Relaxed surfaces of Zn2NiSeO6 (R3)

Miller indices refer to the conventional cell with roughly a = 5.1 Å, c = 13.6 Å. A slab's termination, or an adsorbate's site, needn't be the most stable one. Unless it was free, the lattice is the bulk crystal's, which may come from another functional.

A (0001) slab (4 Ni, 24 O, 4 Se and 8 Zn atoms, net moment 0.1 μB), relaxed in r2SCAN+U with the first 20 atoms held:
40
Lattice="5.0652 0 0 -2.5326 4.3866 0 0 0 30.9172" pbc="T T F"
Zn 0 2.924 11.42
O 1.641 0.224 12.009
O 4.051 1.309 12.009
O 1.906 2.854 12.009
Se 2.533 1.462 12.968
Zn 0 0 13.534
O 3.186 0.181 14.102
O 1.096 1.537 14.102
O 3.316 2.669 14.102
Ni 0 2.924 15.068
Zn 2.533 1.462 15.849
O -0.626 1.391 16.438
O 1.641 3.149 16.438
O -1.014 4.233 16.438
Se 0 0 17.398
Zn 0 2.924 17.964
O 3.628 0.075 18.532
O 0.783 1.207 18.532
O 3.186 3.105 18.532
Ni 2.533 1.462 19.498
Zn 0 0 7.526
O -0.841 1.7 7.574
O 1.481 2.808 7.574
O -0.64 4.265 7.574
Se 0 2.924 8.538
Zn 2.533 1.462 8.801
O 0.691 1.643 9.678
O -1.455 2.967 9.678
O 0.765 4.164 9.678
Ni 0 0 10.613
Zn 0 0 20.213
O -0.869 1.667 20.93
O 1.523 2.801 20.93
O -0.654 4.305 20.93
Se 0 2.924 21.927
Zn 2.533 1.462 22.276
O 0.724 1.663 23.046
O -1.454 2.928 23.046
O 0.731 4.182 23.046
Ni 0 0 23.451

A (11-26) slab (14 Ni, 84 O, 14 Se and 28 Zn atoms), relaxed in r2SCAN+U with the first 50 atoms held:
140
Lattice="8.7732 0 0 -2.9244 13.4578 0 0 0 25.6505" pbc="T T F"
Zn 4.387 4.569 11.18
Zn -1.462 11.298 11.18
Zn 2.924 1.139 11.256
O 7.492 2.005 11.258
O 1.207 2.102 11.344
Zn 5.849 7.868 11.256
O 1.643 8.734 11.258
O 4.131 8.831 11.344
O 4.461 2.337 11.549
O -1.388 9.066 11.549
Se 0 0.766 11.682
O 7.158 6.1 11.736
Se 2.924 7.495 11.682
O 1.309 12.829 11.736
Ni 1.462 4.055 11.768
O 1.686 6.192 11.817
Ni 4.387 10.784 11.768
O 4.611 12.921 11.817
O 4.316 6.392 11.992
O -1.533 13.121 11.992
Zn 0 6.476 12.847
Zn 2.924 13.204 12.847
Zn 7.311 3.045 12.923
O 3.105 3.911 12.926
Zn 1.462 9.774 12.923
O 6.029 10.64 12.926
O 5.594 4.008 13.011
O -0.255 10.737 13.011
O 0.075 4.244 13.217
O 2.999 10.973 13.217
Se 4.387 2.672 13.349
Se -1.462 9.401 13.349
O -0.153 1.277 13.403
Ni 5.849 5.961 13.435
O 2.771 8.006 13.403
Ni 0 12.69 13.435
O 3.149 1.369 13.484
O 6.073 8.098 13.484
O 5.778 1.57 13.659
O -0.071 8.298 13.659
Zn 1.462 1.653 14.514
Zn 4.387 8.382 14.514
Zn 2.924 4.952 14.59
O 7.492 5.817 14.593
Zn 5.849 11.68 14.59
O 1.643 12.546 14.593
O 1.207 5.915 14.678
O 4.131 12.644 14.678
O 4.461 6.15 14.884
O -1.388 12.879 14.884
O 5.423 7.082 6.887
O 3.961 2.494 7.683
O 1.652 4.756 7.827
O 4.66 11.623 7.825
Zn 7.036 7.359 7.936
Zn 5.855 3.885 8.015
Zn 0.062 10.656 8.021
O -1.608 11.736 8.023
Zn 4.426 0.705 8.078
O 4.155 4.827 8.069
O 7.275 5.273 8.225
O -1.688 9.339 8.22
O 1.457 12.151 8.181
O 1.564 2.293 8.414
O 6.831 2.307 8.438
Se 2.789 3.643 8.367
Ni 4.372 6.823 8.436
O 1.095 9.111 8.431
O 4.6 9.176 8.447
Se 5.769 10.495 8.425
Ni 1.452 0.166 8.588
Zn -0.211 2.718 9.196
Zn 2.793 9.405 9.213
Zn 1.366 5.99 9.419
O -0.334 6.967 9.547
Zn 4.32 12.709 9.479
O 3.088 0.189 9.607
O 5.574 0.247 9.676
O 5.939 6.804 9.659
O 0.014 0.405 9.838
O 2.953 7.097 9.802
Se 7.271 5.56 9.998
Se 1.448 12.302 10.018
O 2.83 3.927 10.071
Ni 0.07 8.851 10.097
O 5.725 10.898 10.104
Ni 5.926 2.157 10.179
O 6.072 4.266 10.245
O -0.053 4.506 10.242
O 0.22 11.056 10.191
O 2.856 11.237 10.234
O 4.183 3.125 15.012
Se 0.003 4.568 15.003
Se 2.944 11.307 15.017
Ni 7.353 1.152 15.115
O 7.5 3.278 15.137
Ni 1.477 7.855 15.112
O -1.633 9.885 15.065
O 1.695 10.015 15.179
O 1.347 3.474 15.341
O 4.319 10.22 15.323
Zn 5.736 3.746 15.878
Zn 4.388 0.244 16.107
Zn -0.03 10.195 16.137
Zn 7.207 6.882 16.193
O 3.07 7.802 16.25
O 5.557 7.855 16.343
O 0.156 0.941 16.359
O 2.674 1.049 16.45
O 5.874 1.54 16.555
O 0.073 8.067 16.599
O 3.172 5.178 16.729
Se 4.265 6.528 16.741
O 2.834 11.918 16.703
Se -1.45 13.148 16.717
O -0.082 4.978 16.759
O 6.09 11.852 16.816
Ni 5.817 9.764 16.908
O -0.064 11.96 16.923
O 5.754 5.319 16.965
Zn 1.743 4.114 17.366
Zn 4.45 12.069 17.915
Ni 7.242 4.828 18.134
Zn 3.264 8.828 18.082
Ni 1.484 11.698 18.143
O -1.313 9.473 18.157
Se 5.894 1.545 18.292
Zn 0.077 1.743 18.251
O 1.428 0.098 18.415
O 4.584 0.215 18.376
O 7.156 2.844 18.376
O -1.27 6.801 18.434
O 4.107 7.035 18.363
Se -0.264 8.182 18.361
O 1.716 9.863 18.373
O 4.571 10.193 18.353
Ni 2.962 1.491 18.457
O 1.576 2.842 18.675
O 7.128 0.421 18.772
O 4.691 2.587 18.821

A (2-1-13) slab (10 Ni, 60 O, 10 Se and 20 Zn atoms), relaxed in r2SCAN+U with the first 34 atoms held:
100
Lattice="8.7732 0 0 -2.9244 10.2051 0 0 0 24.6921" pbc="T T F"
Zn 7.311 3.586 10.338
Zn 5.849 8.688 10.338
O 2.999 1.525 10.422
O 1.537 6.628 10.422
Se 1.462 4.93 11.106
Se 0 10.033 11.106
Zn 5.849 0.319 11.387
Zn 4.387 5.421 11.387
O 1.309 3.344 11.948
O -0.153 8.446 11.948
Ni 0 1.65 12.149
O 4.611 3.283 12.054
Ni -1.462 6.753 12.149
O 3.149 8.385 12.054
O 1.643 0.487 12.237
O 0.181 5.59 12.237
O 4.131 0.423 12.349
O 7.24 3.151 12.285
O 2.669 5.526 12.349
O 5.778 8.253 12.285
Zn 2.924 2.329 12.536
Zn 1.462 7.431 12.536
O 7.386 0.268 12.62
O 5.923 5.371 12.62
Se 5.849 3.673 13.305
Se 4.387 8.776 13.305
Zn 0 4.164 13.586
Zn -1.462 9.267 13.586
O 5.695 2.087 14.147
O 4.233 7.189 14.147
Ni 4.387 0.393 14.347
O 0.224 2.026 14.253
Ni 2.924 5.496 14.347
O -1.238 7.128 14.253
Zn 5.615 2.589 7.518
Zn 4.153 7.691 7.518
O 2.674 0.391 7.634
O 1.212 5.494 7.633
O 6.083 0.668 7.733
O 1.363 3.152 7.68
O 4.621 5.771 7.733
O -0.099 8.255 7.679
O -0.045 0.435 7.849
O -1.507 5.537 7.849
Ni -0.061 4.192 7.939
Ni -1.524 9.295 7.939
Zn 2.857 4.546 8.009
Zn 1.395 9.648 8.009
O 7.433 2.761 8.054
O 3.943 2.983 8.06
O 5.971 7.864 8.054
O 2.481 8.085 8.06
Se 7.439 1.011 8.896
Zn 1.732 1.667 8.865
Se 5.977 6.113 8.896
Zn 0.27 6.769 8.864
O 5.722 4.597 9.818
O 4.26 9.7 9.818
O 0.19 4.511 9.934
O -1.272 9.613 9.934
Ni 4.4 2.918 9.979
Ni 2.937 8.021 9.979
O -0.134 1.678 10.064
O 6.137 1.808 10.061
O 2.84 4.409 10.111
O -1.596 6.781 10.064
O 4.675 6.911 10.061
O 1.378 9.512 10.111
O 2.86 1.879 14.546
O 7.057 4.28 14.535
O 4.575 4.351 14.469
O 1.398 6.982 14.546
O 5.595 9.383 14.535
O 3.113 9.453 14.469
Zn 7.331 1.086 14.611
Zn 5.869 6.189 14.611
O 1.552 4.111 14.789
O 0.089 9.214 14.789
Se 1.415 2.393 15.603
Se -0.048 7.496 15.603
Zn 4.263 2.917 15.757
Zn 2.801 8.02 15.757
O 1.31 0.801 16.415
O -0.152 5.903 16.415
Ni 7.324 4.289 16.458
Ni 5.862 9.392 16.458
O 7.269 0.662 16.614
O 4.613 0.825 16.58
O 5.807 5.765 16.614
O 3.151 5.928 16.58
O 0.148 3.149 16.67
Zn 1.455 4.82 16.71
O -1.314 8.252 16.67
Zn -0.007 9.923 16.71
O 2.605 3.049 16.801
O 1.143 8.152 16.801
O 5.921 2.925 17.096
O 4.459 8.027 17.096
Se 5.995 1.266 17.531
Se 4.533 6.369 17.531

A (01-15) slab (10 Ni, 60 O, 10 Se and 20 Zn atoms), relaxed in r2SCAN+U with the first 40 atoms held:
100
Lattice="5.0652 0 0 0 17.0965 0 0 0 25.4474" pbc="T T F"
O 4.439 3.091 10.736
O 1.906 11.639 10.736
O 1.096 6.801 10.935
O 3.628 15.35 10.935
Ni 0 8.489 11.042
Ni 2.533 17.037 11.042
Zn 0 5.193 11.246
Zn 2.533 13.741 11.246
O 1.518 1.77 11.536
O 4.051 10.318 11.536
O 3.186 5.641 11.638
O 0.654 14.19 11.638
O 4.173 0.842 12.098
O 1.641 9.39 12.098
Se 0 2.398 12.277
Se 2.533 10.946 12.277
Zn 2.533 7.643 12.468
Zn 0 16.191 12.468
O 0.783 4.018 12.622
O 3.316 12.566 12.622
O 4.439 7.888 13.009
O 1.906 16.436 13.009
O 3.628 3.05 13.208
O 1.096 11.598 13.208
Ni 2.533 4.737 13.315
Ni 0 13.285 13.315
Zn 2.533 1.441 13.519
Zn 0 9.989 13.519
O 1.518 6.566 13.809
O 4.051 15.115 13.809
O 0.654 1.89 13.911
O 3.186 10.438 13.911
O 4.173 5.639 14.371
O 1.641 14.187 14.371
Se 0 7.195 14.55
Se 2.533 15.743 14.55
Zn 0 3.891 14.741
Zn 2.533 12.439 14.741
O 3.316 0.266 14.895
O 0.783 8.815 14.895
O 3.72 1.089 6.749
O 1.187 9.637 6.749
O 4.227 8.341 7.396
O 1.695 16.889 7.396
Se 2.546 1.353 7.899
Se 0.013 9.901 7.899
Zn 4.978 0.079 8.102
Zn 2.446 8.627 8.102
O 0.924 1.929 8.263
O 3.456 10.477 8.263
O 3.148 2.933 8.392
O 1.827 6.674 8.404
O 0.616 11.482 8.392
O 4.36 15.222 8.404
Zn 4.969 6.969 8.509
Zn 2.437 15.517 8.509
Ni 4.974 3.562 8.849
Ni 2.441 12.111 8.849
O 4.021 5.414 9.19
O 1.488 13.962 9.19
O 3.229 0.572 9.292
O 0.696 9.12 9.292
O 1.541 4.586 9.865
O 4.074 13.135 9.866
Se 2.504 6.136 9.96
Se 5.037 14.684 9.96
O 3.377 7.694 10.115
O 0.844 16.243 10.115
Zn 2.517 2.983 10.363
Zn 5.05 11.531 10.363
O 1.863 4.2 15.349
O 4.395 12.749 15.349
O 3.646 7.819 15.471
O 1.113 16.367 15.471
Ni 0.055 0.983 15.633
Ni 2.588 9.531 15.633
Zn 2.53 6.239 15.797
Zn 5.062 14.787 15.797
O 4.02 2.888 16.037
O 1.487 11.436 16.037
O 0.651 6.71 16.245
O 3.184 15.258 16.245
O 1.685 1.854 16.626
O 4.218 10.403 16.626
Zn 2.844 0.341 16.952
Se 2.548 3.441 16.962
Zn 0.311 8.889 16.952
Se 0.015 11.989 16.962
O 3.223 5.144 17.245
O 0.69 13.692 17.245
O 4.629 0.417 17.496
Ni 5.052 5.418 17.487
O 2.097 8.966 17.496
Ni 2.52 13.966 17.487
O 1.016 3.925 17.852
O 3.549 12.474 17.852
Zn 5.005 2.235 17.974
Zn 2.472 10.783 17.973
O 3.21 2.877 18.434
O 0.677 11.425 18.434
